Relaxed structures from a DFT study of CH3N(CH3)CH2CHN(CH2)CH3 adsorbed on Al/Co-terminated CoAl(110)

They can include metastable forms and reference structures, such as a clean host or a free molecule. Learned potentials proposed many of the starting structures, and made any amorphous part.

A slab (Al32C6Co32H14N2), relaxed in rev-vdW-DF2 with the first 32 atoms held:
86
Lattice="9.8332 0 0 -3.2777 9.2708 0 0 0 22.5" pbc="T T F"
Al 0 0 6
Co 2.458 0 6
Al 4.917 0 6
Co 7.375 0 6
Co -0.819 2.318 6
Al 1.639 2.318 6
Co 4.097 2.318 6
Al 6.555 2.318 6
Al -1.639 4.635 6
Co 0.819 4.635 6
Al 3.278 4.635 6
Co 5.736 4.635 6
Co -2.458 6.953 6
Al 0 6.953 6
Co 2.458 6.953 6
Al 4.917 6.953 6
Co 0.819 1.159 8.007
Al 3.278 1.159 8.007
Co 5.736 1.159 8.007
Al 8.194 1.159 8.007
Al 0 3.477 8.007
Co 2.458 3.477 8.007
Al 4.917 3.477 8.007
Co 7.375 3.477 8.007
Co -0.819 5.794 8.007
Al 1.639 5.794 8.007
Co 4.097 5.794 8.007
Al 6.555 5.794 8.007
Al -1.639 8.112 8.007
Co 0.819 8.112 8.007
Al 3.278 8.112 8.007
Co 5.736 8.112 8.007
Al 4.918 0.011 10.001
Co -0.818 2.317 10.006
Co 4.069 2.331 9.994
Al 6.55 2.304 10.005
Al -1.633 4.633 10.033
Co 0.809 4.62 10.007
Al 3.287 4.65 10.046
Co 5.724 4.647 9.998
Co -2.435 6.941 9.997
Al 0 6.957 10.028
Co 2.478 6.951 9.99
Al -3.276 9.263 9.993
Co -0.816 9.268 9.991
Co 4.105 9.268 9.986
Al 1.636 2.318 10.051
Al 4.922 6.947 10.059
Co 0.792 1.086 11.925
Co 5.719 1.14 11.942
Co 7.345 3.448 11.908
Co 5.785 8.149 11.938
Co 0.868 8.15 11.927
Al 4.935 3.431 12.04
Co 2.482 3.549 12.023
Co -0.815 5.773 12.042
Al 1.613 5.82 11.971
Al 3.255 1.162 12.113
Al 8.168 1.153 12.149
Al 6.564 5.809 12.053
Al -1.599 8.094 12.137
Al 3.311 8.13 12.062
Al -0.01 3.406 12.19
Co 4.109 5.764 12.155
C 1.867 4.154 13.892
C -0.435 5.235 13.956
N 0.386 3.99 14.098
H 2.31 3.23 14.295
H -1.423 4.976 14.361
N 3.866 5.637 14.352
H 1.887 6.28 14.42
H 4.459 3.594 14.572
H -0.036 6.056 14.576
C 2.437 5.352 14.66
H 3.565 7.717 14.689
H 5.761 4.788 14.792
H 5.26 7.177 14.78
C 4.7 4.584 14.983
C 4.226 6.908 15.031
H 0.583 2.223 15.229
H -1.033 2.977 15.274
C 0.048 3.184 15.282
H 2.34 5.206 15.76
H 4.52 4.57 16.076
H 4.119 6.798 16.128
H 0.31 3.711 16.217

A slab (Al32C6Co32H14N2), relaxed in rev-vdW-DF2 with the first 32 atoms held:
86
Lattice="9.8332 0 0 -3.2777 9.2708 0 0 0 22.5" pbc="T T F"
Al 0 0 6
Co 2.458 0 6
Al 4.917 0 6
Co 7.375 0 6
Co -0.819 2.318 6
Al 1.639 2.318 6
Co 4.097 2.318 6
Al 6.555 2.318 6
Al -1.639 4.635 6
Co 0.819 4.635 6
Al 3.278 4.635 6
Co 5.736 4.635 6
Co -2.458 6.953 6
Al 0 6.953 6
Co 2.458 6.953 6
Al 4.917 6.953 6
Co 0.819 1.159 8.007
Al 3.278 1.159 8.007
Co 5.736 1.159 8.007
Al 8.194 1.159 8.007
Al 0 3.477 8.007
Co 2.458 3.477 8.007
Al 4.917 3.477 8.007
Co 7.375 3.477 8.007
Co -0.819 5.794 8.007
Al 1.639 5.794 8.007
Co 4.097 5.794 8.007
Al 6.555 5.794 8.007
Al -1.639 8.112 8.007
Co 0.819 8.112 8.007
Al 3.278 8.112 8.007
Co 5.736 8.112 8.007
Al 4.91 0.001 10.013
Co -0.802 2.327 10.011
Co 4.091 2.337 9.994
Al 6.556 2.318 10.004
Al -1.64 4.641 10.019
Co 0.82 4.618 10.018
Al 3.28 4.642 10.026
Co 5.735 4.638 9.993
Al 4.918 6.948 10.001
Co -2.453 6.967 10.014
Al -0.002 6.955 10.009
Co 2.462 6.953 9.989
Co -0.845 9.263 10.005
Co 4.089 9.265 9.985
Al 6.548 9.261 10.014
Al 1.643 2.321 10.062
Co 5.746 1.165 11.937
Co 7.378 3.456 11.925
Co -0.804 5.814 11.929
Co 4.122 5.815 11.936
Co 0.81 8.1 11.932
Co 5.723 8.082 11.915
Co 0.817 1.109 11.989
Al 3.3 1.139 12.042
Al 8.186 1.15 12.05
Co 2.509 3.47 12.04
Al 4.942 3.481 12.124
Al 1.643 5.794 12.072
Al 6.587 5.78 12.113
Al 3.266 8.116 12.129
Al -0.023 3.485 12.28
Al -1.632 8.122 12.422
C 0.571 1.467 13.949
C 1.965 3.565 13.971
N 0.61 2.959 14.164
H 9.398 1.19 14.313
H 1.909 4.578 14.404
H 5.957 8.316 14.534
H 2.606 1.014 14.604
H 2.725 3.033 14.572
N -1.758 8.5 14.611
C 1.572 0.701 14.826
H 0.32 8.256 14.909
H -0.653 6.781 15.122
H 6.826 6.855 15.051
C 6.807 7.95 15.133
C -0.624 7.863 15.313
H 8.747 3.001 15.42
C -0.06 3.396 15.404
H -0.11 4.494 15.409
H 1.4 0.884 15.912
H 6.67 8.238 16.193
H 0.488 3.058 16.302
H -0.68 8.054 16.402

A slab (Al32C6Co32H14N2), relaxed in rev-vdW-DF2 with the first 32 atoms held:
86
Lattice="9.8332 0 0 -3.2777 9.2708 0 0 0 22.5" pbc="T T F"
Al 0 0 6
Co 2.458 0 6
Al 4.917 0 6
Co 7.375 0 6
Co -0.819 2.318 6
Al 1.639 2.318 6
Co 4.097 2.318 6
Al 6.555 2.318 6
Al -1.639 4.635 6
Co 0.819 4.635 6
Al 3.278 4.635 6
Co 5.736 4.635 6
Co -2.458 6.953 6
Al 0 6.953 6
Co 2.458 6.953 6
Al 4.917 6.953 6
Co 0.819 1.159 8.007
Al 3.278 1.159 8.007
Co 5.736 1.159 8.007
Al 8.194 1.159 8.007
Al 0 3.477 8.007
Co 2.458 3.477 8.007
Al 4.917 3.477 8.007
Co 7.375 3.477 8.007
Co -0.819 5.794 8.007
Al 1.639 5.794 8.007
Co 4.097 5.794 8.007
Al 6.555 5.794 8.007
Al -1.639 8.112 8.007
Co 0.819 8.112 8.007
Al 3.278 8.112 8.007
Co 5.736 8.112 8.007
Co 2.465 0 10.003
Al 4.928 0.003 9.985
Al 1.646 2.332 10.003
Co 4.096 2.321 9.989
Al 6.552 2.302 10.008
Co 9.007 2.3 10.01
Al 3.272 4.632 10.009
Co 5.732 4.631 9.991
Al 8.188 4.63 10.007
Co 0.798 4.653 10.009
Al -0.003 6.95 10.049
Co 2.461 6.947 9.991
Co -2.453 6.966 10.02
Al 4.92 6.951 10.034
Co 4.125 9.262 10.014
Al 6.556 9.268 10.041
Co 5.736 1.127 11.917
Co 0.85 1.202 11.903
Co 7.376 3.421 11.902
Co 2.467 3.495 11.944
Co 4.082 5.742 11.94
Co 0.89 8.163 11.914
Co -0.878 5.717 12.004
Co 5.778 8.13 12.044
Al 3.297 1.193 12.131
Al 4.927 3.442 12.14
Al 0.016 3.459 12.076
Al 1.624 5.81 12.121
Al 6.534 5.78 12.051
Al -1.562 8.148 12.14
Al 3.32 8.088 12.083
Al 8.168 1.131 12.358
C -1.871 6.166 13.789
N -1.968 7.637 14.043
C 6.419 8.104 14
H -0.927 5.787 14.216
H 0.596 0.854 14.278
H 7.159 5.645 14.354
N 8.363 0.933 14.523
H 5.829 7.371 14.586
C 9.638 0.198 14.7
H 3.887 8.462 14.712
H -0.495 2.795 14.784
H 6.303 0.734 14.94
H 7.558 2.835 14.954
H -0.127 7.631 15.035
C 7.242 0.198 15.143
C 8.465 2.255 15.178
C -1.147 8.005 15.213
H -1.082 9.095 15.321
H -0.017 0.104 15.794
H -1.552 7.557 16.139
H 7.404 0.115 16.235
H 8.574 2.137 16.272

A slab (Al32C6Co32H14N2), relaxed in rev-vdW-DF2 with the first 32 atoms held:
86
Lattice="9.8332 0 0 -3.2777 9.2708 0 0 0 22.5" pbc="T T F"
Al 0 0 6
Co 2.458 0 6
Al 4.917 0 6
Co 7.375 0 6
Co -0.819 2.318 6
Al 1.639 2.318 6
Co 4.097 2.318 6
Al 6.555 2.318 6
Al -1.639 4.635 6
Co 0.819 4.635 6
Al 3.278 4.635 6
Co 5.736 4.635 6
Co -2.458 6.953 6
Al 0 6.953 6
Co 2.458 6.953 6
Al 4.917 6.953 6
Co 0.819 1.159 8.007
Al 3.278 1.159 8.007
Co 5.736 1.159 8.007
Al 8.194 1.159 8.007
Al 0 3.477 8.007
Co 2.458 3.477 8.007
Al 4.917 3.477 8.007
Co 7.375 3.477 8.007
Co -0.819 5.794 8.007
Al 1.639 5.794 8.007
Co 4.097 5.794 8.007
Al 6.555 5.794 8.007
Al -1.639 8.112 8.007
Co 0.819 8.112 8.007
Al 3.278 8.112 8.007
Co 5.736 8.112 8.007
Co 2.445 0.01 9.982
Co -0.809 2.33 10.005
Co 4.087 2.329 9.995
Al 6.545 2.322 9.996
Co 0.825 4.619 10.014
Al 3.275 4.632 10.037
Co 5.721 4.641 9.986
Al 8.19 4.637 10.004
Co 2.472 6.947 9.995
Al 0.015 6.953 10.002
Co 7.363 6.958 9.997
Al 1.64 9.268 10.01
Co 4.111 9.254 9.996
Al 6.546 9.25 10.037
Al 1.639 2.319 10.061
Al 4.928 6.959 10.066
Co 5.759 1.147 11.924
Co 7.358 3.474 11.903
Co -0.807 5.797 11.908
Co 0.85 8.101 11.944
Co 0.812 1.083 11.971
Al 8.188 1.184 12.002
Co 4.098 5.776 11.965
Al -1.567 8.085 12.033
Al 3.313 1.126 12.076
Co 2.464 3.412 12.074
Al 4.919 3.452 12.139
Al 1.641 5.785 12.102
Al 6.566 5.767 12.074
Al 3.292 8.104 12.091
Al -0.023 3.521 12.221
Co 5.806 8.123 12.17
C 0.017 1.48 13.785
H 8.739 1.566 13.941
C 1.889 3.166 14.001
N 0.419 2.879 14.117
N 6.084 8.415 14.44
H 2.462 2.379 14.526
H 2.066 4.103 14.549
H 1.437 0.049 14.632
H -2.126 7.052 14.648
H 7.492 0.17 14.686
C 0.384 0.343 14.743
H 6.086 6.355 14.926
H 4.157 7.679 14.891
C 6.717 7.241 15.086
C 4.758 8.577 15.09
H 8.551 3.243 15.311
C -0.197 3.428 15.339
H -0.033 4.516 15.359
H 0.217 0.615 15.809
H 0.24 2.98 16.248
H 6.826 7.418 16.174
H 4.882 8.701 16.184

A slab (Al32C6Co32H14N2), relaxed in rev-vdW-DF2 with the first 32 atoms held:
86
Lattice="9.8332 0 0 -3.2777 9.2708 0 0 0 22.5" pbc="T T F"
Al 0 0 6
Co 2.458 0 6
Al 4.917 0 6
Co 7.375 0 6
Co -0.819 2.318 6
Al 1.639 2.318 6
Co 4.097 2.318 6
Al 6.555 2.318 6
Al -1.639 4.635 6
Co 0.819 4.635 6
Al 3.278 4.635 6
Co 5.736 4.635 6
Co -2.458 6.953 6
Al 0 6.953 6
Co 2.458 6.953 6
Al 4.917 6.953 6
Co 0.819 1.159 8.007
Al 3.278 1.159 8.007
Co 5.736 1.159 8.007
Al 8.194 1.159 8.007
Al 0 3.477 8.007
Co 2.458 3.477 8.007
Al 4.917 3.477 8.007
Co 7.375 3.477 8.007
Co -0.819 5.794 8.007
Al 1.639 5.794 8.007
Co 4.097 5.794 8.007
Al 6.555 5.794 8.007
Al -1.639 8.112 8.007
Co 0.819 8.112 8.007
Al 3.278 8.112 8.007
Co 5.736 8.112 8.007
Co 2.448 0.01 9.986
Al 4.927 0.001 10.024
Co 7.379 0.02 10.04
Al 1.631 2.311 10.029
Co 4.106 2.32 9.98
Al 6.567 2.317 10.031
Co 0.816 4.642 9.974
Co 5.761 4.618 10.001
Al 8.19 4.627 10.046
Al 3.266 4.656 9.999
Al -0.002 6.949 10.005
Al 4.907 6.948 9.986
Co 7.374 6.942 9.978
Co 2.448 6.961 9.99
Al 0.012 0.001 10.061
Co 9.003 2.291 10.059
Co 2.451 3.507 11.915
Co 4.097 5.836 11.93
Co 5.708 8.023 11.909
Co 0.795 8.093 11.931
Al 3.311 1.16 12.008
Co 5.754 1.216 12.029
Al 0.016 3.516 11.983
Al 4.817 3.565 12.002
Co -0.804 5.814 11.954
Al -1.643 8.082 12.049
Co 0.909 1.144 12.126
Co 7.282 3.473 12.147
Al 6.553 5.794 12.106
Al 3.252 8.108 12.112
Al 8.283 1.045 12.229
Al 1.653 5.807 12.161
C 6.048 2.523 13.576
H 5.849 1.373 13.751
N 7.368 2.9 14.043
C 8.244 1.709 14.211
H 5.28 3.051 14.178
N 0.853 1.184 14.322
H 0.05 3.115 14.393
H 2.339 2.686 14.516
H 6.231 8.687 14.497
H 2.932 1.002 14.704
H -1.85 8.455 14.739
C -0.235 2.108 14.751
H 7.735 1.017 14.915
C 2.107 1.694 14.932
C -2.696 9.129 14.935
H 6.587 4.63 14.967
C 7.353 3.867 15.162
H -1.508 4.371 15.231
H -0.216 2.152 15.863
H 1.993 1.762 16.032
H -2.821 9.241 16.031
H 7.132 3.339 16.108
